Relaxed structures: P-3m1 Er2O2Se(0001) on I-42d CuGaSe2(101)

8 cells of Er2O2Se(0001) on 3 of CuGaSe2(101), with [1-100] along [11-1]; the film is strained by +4.1% and +1.4% in the plane and −2.0% along its normal. The learned potential PET-MAD placed the film on the substrate, for up to three pairs of terminations. DFT then relaxed up to 6 Å on each side of the interface, with the rest of the substrate held and the rest of the film rigid, and the same atoms of each slab alone.

The interface (30 Cu, 48 Er, 30 Ga, 48 O and 84 Se atoms), relaxed in r2SCAN+rVV10:
240
Lattice="-2.7971 6.1885 0 -13.9858 -6.1885 0 0 0 57.6" pbc="T T F"
Se -15.368 -0.883 6.637
Se -9.774 -0.883 6.637
Se -4.179 -0.883 6.637
Se -12.672 -3.274 7.648
Se -9.874 2.914 7.648
Se -4.28 2.914 7.648
Ga -14.379 0.838 7.826
Ga -8.784 0.838 7.826
Ga -3.19 0.838 7.826
Ga -11.201 -1.532 8.422
Ga -5.606 -1.532 8.422
Ga -2.809 4.657 8.422
Se -12.502 0.423 9.201
Se -6.907 0.423 9.201
Se -1.313 0.423 9.201
Cu -13.873 -3.852 9.642
Cu -11.076 2.336 9.642
Cu -5.482 2.336 9.642
Se -15.382 -2.083 10.339
Se -9.787 -2.083 10.339
Se -6.99 4.105 10.339
Cu -14.018 -0.21 10.954
Cu -8.424 -0.21 10.954
Cu -2.829 -0.21 10.954
Se -12.592 -4.522 11.573
Se -9.795 1.666 11.573
Se -4.201 1.666 11.573
Ga -11.189 -2.662 12.214
Ga -8.392 3.527 12.214
Ga -2.797 3.527 12.214
Se -12.609 -0.798 12.838
Se -7.015 -0.798 12.838
Se -4.217 5.39 12.838
Ga -13.986 -5.124 13.461
Ga -11.189 1.065 13.461
Ga -5.594 1.065 13.461
Se -9.79 -3.251 14.104
Se -6.993 2.938 14.104
Se -1.399 2.938 14.104
Cu -13.986 -1.397 14.709
Cu -8.392 -1.397 14.709
Cu -5.594 4.791 14.709
Se -15.363 0.466 15.333
Se -9.768 0.466 15.333
Se -4.174 0.466 15.333
Cu -11.189 -3.859 15.956
Cu -8.392 2.329 15.956
Cu -2.797 2.329 15.956
Se -12.587 -2.006 16.561
Se -6.993 -2.006 16.561
Se -4.196 4.183 16.561
Ga -11.189 -0.133 17.204
Ga -5.594 -0.133 17.204
Ga -2.797 6.055 17.204
Se -12.609 1.73 17.828
Se -7.014 1.73 17.828
Se -1.42 1.73 17.828
Ga -13.986 -2.595 18.451
Ga -8.392 -2.595 18.451
Ga -5.594 3.593 18.451
Se -15.384 -0.722 19.095
Se -9.79 -0.722 19.095
Se -4.196 -0.722 19.095
Cu -13.986 1.131 19.699
Cu -8.392 1.131 19.699
Cu -2.797 1.131 19.699
Se -12.566 -3.194 20.323
Se -9.768 2.994 20.323
Se -4.174 2.994 20.323
Cu -11.189 -1.331 20.947
Cu -5.594 -1.331 20.947
Cu -2.797 4.858 20.947
Se -12.587 0.523 21.551
Se -6.993 0.523 21.551
Se -1.399 0.523 21.551
Ga -13.986 -3.793 22.194
Ga -11.189 2.396 22.194
Ga -5.594 2.396 22.194
Se -15.406 -1.93 22.818
Se -9.812 -1.93 22.818
Se -7.014 4.259 22.818
Ga -13.986 -0.066 23.442
Ga -8.392 -0.066 23.442
Ga -2.797 -0.066 23.442
Se -12.587 -4.382 24.085
Se -9.79 1.806 24.085
Se -4.196 1.806 24.085
Cu -11.189 -2.529 24.689
Cu -8.392 3.66 24.689
Cu -2.797 3.66 24.689
Se -12.566 -0.665 25.313
Se -6.971 -0.665 25.313
Se -4.174 5.523 25.313
Cu -11.164 1.172 25.938
Cu -5.625 1.226 25.944
Cu -13.944 -5.035 25.955
Se -15.334 -3.144 26.457
Se -9.741 -3.134 26.487
Se -7.035 3.078 26.572
Ga -13.943 -1.326 27.202
Ga -8.377 -1.276 27.193
Ga -2.828 -1.242 27.183
Se -15.29 0.601 27.773
Se -9.778 0.602 27.803
Se -4.178 0.671 27.778
Ga -11.029 -3.73 28.423
Ga -2.721 2.573 28.366
Ga -8.362 2.456 28.522
Se -12.539 -1.959 29.114
Se -4.143 4.434 29.057
Se -7.061 -1.867 29.174
Cu -11.475 0.135 29.305
Cu -5.853 0.169 29.301
Cu -0.219 0.358 29.303
Se -1.63 1.89 30.314
Se -12.796 1.699 30.41
Se -7.075 1.839 30.393
Cu -13.422 -3.498 30.687
Cu -8.683 -2.436 30.747
Cu -5.268 3.394 30.754
O -12.847 -3.796 32.532
O -9.297 -2.072 32.524
O -15.916 -1.465 32.643
O -5.733 -0.777 32.601
O -5.337 3.162 32.647
O -12.403 -0.106 32.711
O -9.067 1.572 32.72
O -2.332 0.71 32.837
Er -11.52 -2.028 33.138
Er -7.968 -0.389 33.075
Er -14.613 0.238 33.083
Er -7.729 3.371 33.084
Er -15.094 -3.569 33.152
Er -4.463 0.963 33.203
Er -11.15 1.714 33.175
Er -4.109 4.966 33.209
Se -10.58 -4.095 35.025
Se -7.103 -2.534 35.039
Se -6.72 1.332 35.047
Se -14.02 -5.618 35.077
Se -13.726 -1.792 35.071
Se -3.6 -1.055 35.101
Se -10.209 -0.254 35.09
Se -3.237 2.868 35.1
Er -12.789 -3.841 36.995
Er -9.286 -2.294 36.991
Er -15.93 -1.52 36.994
Er -5.794 -0.753 36.991
Er -12.435 0.019 36.992
Er -2.293 0.794 36.992
Er -8.941 1.575 36.989
Er -5.443 3.119 36.998
O -15 -3.577 37.523
O -11.504 -2.03 37.523
O -8.007 -0.483 37.523
O -14.65 0.29 37.523
O -4.511 1.064 37.523
O -11.154 1.837 37.523
O -7.657 3.385 37.523
O -4.161 4.932 37.523
O -12.784 -3.859 39.196
O -9.288 -2.312 39.196
O -15.931 -1.538 39.196
O -5.791 -0.765 39.196
O -12.434 0.009 39.196
O -2.295 0.783 39.196
O -8.938 1.556 39.196
O -5.442 3.103 39.196
Er -14.998 -3.59 39.727
Er -11.502 -2.043 39.727
Er -8.006 -0.496 39.727
Er -14.649 0.277 39.727
Er -4.509 1.051 39.727
Er -11.152 1.825 39.727
Er -7.656 3.372 39.727
Er -4.16 4.919 39.727
Se -14.067 -5.652 41.65
Se -10.57 -4.105 41.65
Se -7.074 -2.558 41.65
Se -13.717 -1.785 41.65
Se -3.577 -1.011 41.65
Se -10.22 -0.237 41.65
Se -6.724 1.31 41.65
Se -3.228 2.857 41.65
Er -12.784 -3.846 43.572
Er -9.288 -2.299 43.572
Er -15.931 -1.526 43.572
Er -5.792 -0.752 43.572
Er -12.435 0.022 43.572
Er -2.295 0.795 43.572
Er -8.938 1.569 43.572
Er -5.442 3.116 43.572
O -15 -3.577 44.103
O -11.504 -2.03 44.103
O -8.007 -0.483 44.103
O -14.65 0.29 44.103
O -4.511 1.064 44.103
O -11.154 1.837 44.103
O -7.657 3.385 44.103
O -4.161 4.932 44.103
O -12.784 -3.859 45.776
O -9.288 -2.312 45.776
O -15.931 -1.538 45.776
O -5.791 -0.765 45.776
O -12.434 0.009 45.776
O -2.295 0.783 45.776
O -8.938 1.556 45.776
O -5.442 3.103 45.776
Er -15.003 -3.591 46.34
Er -11.507 -2.044 46.34
Er -8.01 -0.497 46.34
Er -14.653 0.277 46.34
Er -4.514 1.05 46.34
Er -11.157 1.824 46.34
Er -7.66 3.371 46.34
Er -4.164 4.918 46.34
Se -14.068 -5.653 48.317
Se -10.572 -4.106 48.317
Se -7.075 -2.559 48.317
Se -13.718 -1.786 48.317
Se -3.579 -1.012 48.317
Se -10.222 -0.239 48.317
Se -6.725 1.309 48.317
Se -3.229 2.856 48.317
Er -12.785 -3.857 50.296
Er -9.288 -2.309 50.296
Er -15.931 -1.536 50.296
Er -5.792 -0.762 50.296
Er -12.435 0.011 50.296
Er -2.295 0.785 50.296
Er -8.939 1.558 50.296
Er -5.442 3.105 50.296
O -14.997 -3.597 50.842
O -11.501 -2.05 50.842
O -8.004 -0.503 50.842
O -14.647 0.271 50.842
O -4.508 1.044 50.842
O -11.151 1.818 50.842
O -7.654 3.365 50.842
O -4.158 4.912 50.842

The strained slab of P-3m1 Er2O2Se(0001) alone (48 Er, 48 O and 24 Se atoms), relaxed in r2SCAN+rVV10:
120
Lattice="-2.7971 6.1885 0 -13.9858 -6.1885 0 0 0 32" pbc="T T F"
O -12.771 -3.822 6.956
O -9.275 -2.275 6.956
O -15.919 -1.502 6.956
O -5.778 -0.728 6.956
O -12.422 0.045 6.956
O -2.282 0.819 6.956
O -8.925 1.592 6.956
O -5.429 3.14 6.956
Er -14.983 -3.575 7.492
Er -11.486 -2.027 7.492
Er -7.99 -0.48 7.492
Er -14.633 0.293 7.492
Er -4.493 1.067 7.492
Er -11.136 1.84 7.492
Er -7.64 3.388 7.492
Er -4.143 4.934 7.492
Se -14.052 -5.631 9.418
Se -10.555 -4.084 9.418
Se -7.059 -2.537 9.418
Se -13.702 -1.763 9.418
Se -3.562 -0.99 9.418
Se -10.205 -0.216 9.418
Se -6.709 1.331 9.418
Se -3.213 2.878 9.418
Er -12.769 -3.827 11.345
Er -9.273 -2.28 11.345
Er -15.916 -1.506 11.345
Er -5.776 -0.733 11.345
Er -12.419 0.041 11.345
Er -2.28 0.814 11.345
Er -8.923 1.588 11.345
Er -5.426 3.135 11.345
O -14.984 -3.561 11.876
O -11.487 -2.014 11.876
O -7.991 -0.466 11.876
O -14.634 0.307 11.876
O -4.494 1.081 11.876
O -11.138 1.854 11.876
O -7.641 3.401 11.876
O -4.145 4.948 11.876
O -12.768 -3.842 13.549
O -9.271 -2.295 13.549
O -15.915 -1.521 13.549
O -5.775 -0.748 13.549
O -12.418 0.026 13.549
O -2.279 0.799 13.549
O -8.922 1.573 13.549
O -5.425 3.12 13.549
Er -14.982 -3.574 14.08
Er -11.486 -2.026 14.08
Er -7.989 -0.479 14.08
Er -14.633 0.294 14.08
Er -4.493 1.068 14.08
Er -11.136 1.841 14.08
Er -7.64 3.388 14.08
Er -4.143 4.936 14.08
Se -14.05 -5.636 16.002
Se -10.554 -4.089 16.002
Se -7.057 -2.542 16.002
Se -13.701 -1.768 16.002
Se -3.561 -0.994 16.002
Se -10.204 -0.221 16.002
Se -6.708 1.326 16.002
Se -3.211 2.873 16.002
Er -12.768 -3.83 17.925
Er -9.272 -2.282 17.925
Er -15.915 -1.509 17.925
Er -5.775 -0.735 17.925
Er -12.418 0.038 17.925
Er -2.279 0.812 17.925
Er -8.922 1.585 17.925
Er -5.426 3.133 17.925
O -14.984 -3.561 18.456
O -11.487 -2.014 18.456
O -7.991 -0.466 18.456
O -14.634 0.307 18.456
O -4.494 1.081 18.456
O -11.138 1.854 18.456
O -7.641 3.401 18.456
O -4.145 4.948 18.456
O -12.768 -3.842 20.129
O -9.271 -2.295 20.129
O -15.915 -1.521 20.129
O -5.775 -0.748 20.129
O -12.418 0.026 20.129
O -2.279 0.799 20.129
O -8.922 1.573 20.129
O -5.425 3.12 20.129
Er -14.987 -3.575 20.693
Er -11.49 -2.027 20.693
Er -7.994 -0.48 20.693
Er -14.637 0.293 20.693
Er -4.497 1.067 20.693
Er -11.141 1.84 20.693
Er -7.644 3.387 20.693
Er -4.148 4.934 20.693
Se -14.052 -5.637 22.67
Se -10.555 -4.09 22.67
Se -7.059 -2.542 22.67
Se -13.702 -1.769 22.67
Se -3.562 -0.995 22.67
Se -10.206 -0.222 22.67
Se -6.709 1.325 22.67
Se -3.213 2.872 22.67
Er -12.768 -3.84 24.649
Er -9.272 -2.293 24.649
Er -15.915 -1.519 24.649
Er -5.776 -0.746 24.649
Er -12.419 0.028 24.649
Er -2.279 0.801 24.649
Er -8.922 1.575 24.649
Er -5.426 3.122 24.649
O -14.981 -3.58 25.195
O -11.484 -2.033 25.195
O -7.988 -0.486 25.195
O -14.631 0.288 25.195
O -4.491 1.061 25.195
O -11.135 1.835 25.195
O -7.638 3.382 25.195
O -4.142 4.929 25.195

The interface (30 Cu, 48 Er, 30 Ga, 48 O and 84 Se atoms), relaxed in r2SCAN+rVV10:
240
Lattice="-2.7971 6.1885 0 -13.9858 -6.1885 0 0 0 57.6" pbc="T T F"
Se -12.968 1.667 6.725
Se -7.374 1.667 6.725
Se -1.78 1.667 6.725
Cu -14.066 -5.806 7.416
Cu -11.269 0.382 7.416
Cu -5.675 0.382 7.416
Cu -14.308 -3.24 8.011
Cu -8.714 -3.24 8.011
Cu -5.917 2.949 8.011
Se -15.28 -0.962 8.308
Se -9.686 -0.962 8.308
Se -4.092 -0.962 8.308
Ga -13.901 1.01 8.817
Ga -8.307 1.01 8.817
Ga -2.712 1.01 8.817
Se -12.566 -3.348 9.562
Se -9.768 2.841 9.562
Se -4.174 2.84 9.562
Ga -11.184 -1.436 10.159
Ga -5.59 -1.436 10.159
Ga -2.793 4.752 10.159
Se -12.591 0.419 10.797
Se -6.996 0.419 10.797
Se -1.402 0.419 10.797
Cu -13.991 -3.923 11.4
Cu -11.194 2.265 11.4
Cu -5.6 2.265 11.4
Se -15.363 -2.063 12.024
Se -9.768 -2.063 12.024
Se -6.971 4.126 12.024
Cu -13.986 -0.2 12.648
Cu -8.392 -0.199 12.648
Cu -2.797 -0.199 12.648
Se -12.587 -4.535 13.252
Se -9.79 1.654 13.252
Se -4.196 1.654 13.252
Ga -11.189 -2.662 13.895
Ga -8.392 3.527 13.895
Ga -2.797 3.527 13.895
Se -12.609 -0.798 14.519
Se -7.015 -0.798 14.519
Se -4.217 5.39 14.519
Ga -13.986 -5.124 15.143
Ga -11.189 1.065 15.143
Ga -5.594 1.065 15.143
Se -9.79 -3.251 15.786
Se -6.993 2.938 15.786
Se -1.399 2.938 15.786
Cu -13.986 -1.397 16.39
Cu -8.392 -1.397 16.39
Cu -5.594 4.791 16.39
Se -15.363 0.466 17.014
Se -9.768 0.466 17.014
Se -4.174 0.466 17.014
Cu -11.189 -3.859 17.638
Cu -8.392 2.329 17.638
Cu -2.797 2.329 17.638
Se -12.587 -2.006 18.242
Se -6.993 -2.006 18.242
Se -4.196 4.183 18.242
Ga -11.189 -0.133 18.886
Ga -5.594 -0.133 18.886
Ga -2.797 6.055 18.886
Se -12.609 1.73 19.509
Se -7.014 1.73 19.509
Se -1.42 1.73 19.509
Ga -13.986 -2.595 20.133
Ga -8.392 -2.595 20.133
Ga -5.594 3.593 20.133
Se -15.384 -0.722 20.776
Se -9.79 -0.722 20.776
Se -4.196 -0.722 20.776
Cu -13.986 1.131 21.381
Cu -8.392 1.131 21.381
Cu -2.797 1.131 21.381
Se -12.566 -3.194 22.004
Se -9.768 2.994 22.004
Se -4.174 2.994 22.004
Cu -11.189 -1.331 22.628
Cu -5.594 -1.331 22.628
Cu -2.797 4.858 22.628
Se -12.587 0.523 23.233
Se -6.993 0.523 23.233
Se -1.399 0.523 23.233
Ga -13.986 -3.793 23.876
Ga -11.189 2.396 23.876
Ga -5.594 2.396 23.876
Se -15.406 -1.93 24.5
Se -9.812 -1.93 24.5
Se -7.014 4.259 24.5
Ga -13.986 -0.066 25.123
Ga -8.392 -0.066 25.123
Ga -2.797 -0.066 25.123
Se -12.584 -4.371 25.769
Se -9.797 1.791 25.777
Se -4.151 1.815 25.775
Cu -11.2 -2.5 26.408
Cu -8.371 3.623 26.411
Cu -2.731 3.654 26.445
Se -6.973 -0.667 26.938
Se -12.607 -0.626 26.988
Se -4.114 5.543 27.01
Cu -13.922 -4.959 27.675
Cu -5.375 0.991 27.666
Cu -11.185 1.221 27.659
Se -6.773 2.942 28.058
Se -15.333 -3.127 28.345
Se -9.794 -3.138 28.262
Ga -8.551 -1.113 28.723
Ga -14.043 -1.134 28.916
Ga -5.519 4.863 28.864
Ga -8.732 2.748 29.309
Se -4.148 0.416 29.636
Se -9.835 0.719 29.642
Se -12.669 -5.498 29.651
Ga -11.228 -3.624 30.215
Ga -2.677 2.222 30.213
Se -6.883 -1.583 30.336
Se -12.154 -1.381 30.313
Se -4.309 3.91 30.749
O -10.754 -4.047 31.976
O -2.154 1.881 31.969
O -10.007 -1.078 32.621
O -6.801 0.67 32.554
O -6.546 4.413 32.613
O -13.62 -2.705 32.679
O -9.743 2.791 32.691
O -2.654 5.858 32.653
Er -2.024 -0.173 32.91
Er -12.783 -4.676 33.015
Er -9.076 -2.99 33.041
Er -5.811 -1.429 33.045
Er -15.699 -2.337 33.07
Er -12.131 -1.166 33.137
Er -8.919 0.805 33.075
Er -5.745 2.456 33.059
Se -14.463 -0.512 34.928
Se -4.388 0.341 34.875
Se -11.147 0.976 34.928
Se -4.054 4.034 34.905
Se -11.346 -2.968 35.026
Se -7.914 -1.273 35.041
Se -0.939 1.742 34.999
Se -7.629 2.586 35.066
Er -13.621 -2.615 36.901
Er -10.117 -1.054 36.907
Er -6.618 0.504 36.895
Er -13.259 1.245 36.914
Er -3.136 2.03 36.891
Er -9.787 2.817 36.906
Er -6.287 4.366 36.893
Er -2.78 5.906 36.892
O -12.688 -4.659 37.43
O -9.191 -3.112 37.43
O -5.695 -1.565 37.43
O -12.338 -0.791 37.43
O -2.198 -0.017 37.43
O -8.842 0.756 37.43
O -5.345 2.303 37.43
O -1.849 3.85 37.43
O -13.619 -2.619 39.103
O -10.122 -1.072 39.103
O -6.626 0.475 39.103
O -13.269 1.248 39.103
O -3.129 2.022 39.103
O -9.773 2.796 39.103
O -6.276 4.343 39.103
O -2.78 5.89 39.103
Er -12.686 -4.672 39.634
Er -9.19 -3.124 39.634
Er -5.693 -1.577 39.634
Er -12.337 -0.804 39.634
Er -2.197 -0.03 39.634
Er -8.84 0.743 39.634
Er -5.344 2.29 39.634
Er -1.847 3.837 39.634
Se -11.405 -2.866 41.556
Se -7.908 -1.319 41.556
Se -14.552 -0.545 41.556
Se -4.412 0.228 41.556
Se -11.055 1.002 41.556
Se -0.915 1.775 41.556
Se -7.559 2.549 41.556
Se -4.062 4.096 41.556
Er -13.619 -2.607 43.479
Er -10.123 -1.06 43.479
Er -6.626 0.487 43.479
Er -13.27 1.261 43.479
Er -3.13 2.034 43.479
Er -9.773 2.808 43.479
Er -6.277 4.355 43.479
Er -2.78 5.902 43.479
O -12.688 -4.659 44.01
O -9.191 -3.112 44.01
O -5.695 -1.565 44.01
O -12.338 -0.791 44.01
O -2.198 -0.017 44.01
O -8.842 0.756 44.01
O -5.345 2.303 44.01
O -1.849 3.85 44.01
O -13.619 -2.619 45.682
O -10.122 -1.072 45.682
O -6.626 0.475 45.682
O -13.269 1.248 45.682
O -3.129 2.022 45.682
O -9.773 2.796 45.682
O -6.276 4.343 45.682
O -2.78 5.89 45.682
Er -12.691 -4.673 46.247
Er -9.194 -3.126 46.247
Er -5.698 -1.578 46.247
Er -12.341 -0.805 46.247
Er -2.201 -0.031 46.247
Er -8.845 0.742 46.247
Er -5.348 2.289 46.247
Er -1.852 3.836 46.247
Se -11.406 -2.867 48.224
Se -7.91 -1.32 48.224
Se -14.553 -0.546 48.224
Se -4.413 0.227 48.224
Se -11.056 1.001 48.224
Se -0.917 1.774 48.224
Se -7.56 2.548 48.224
Se -4.064 4.095 48.224
Er -13.619 -2.617 50.203
Er -10.123 -1.07 50.203
Er -6.627 0.477 50.203
Er -13.27 1.25 50.203
Er -3.13 2.024 50.203
Er -9.773 2.798 50.203
Er -6.277 4.345 50.203
Er -2.78 5.892 50.203
O -12.685 -4.678 50.749
O -9.188 -3.131 50.749
O -5.692 -1.584 50.749
O -12.335 -0.81 50.749
O -2.195 -0.037 50.749
O -8.839 0.737 50.749
O -5.342 2.284 50.749
O -1.846 3.831 50.749
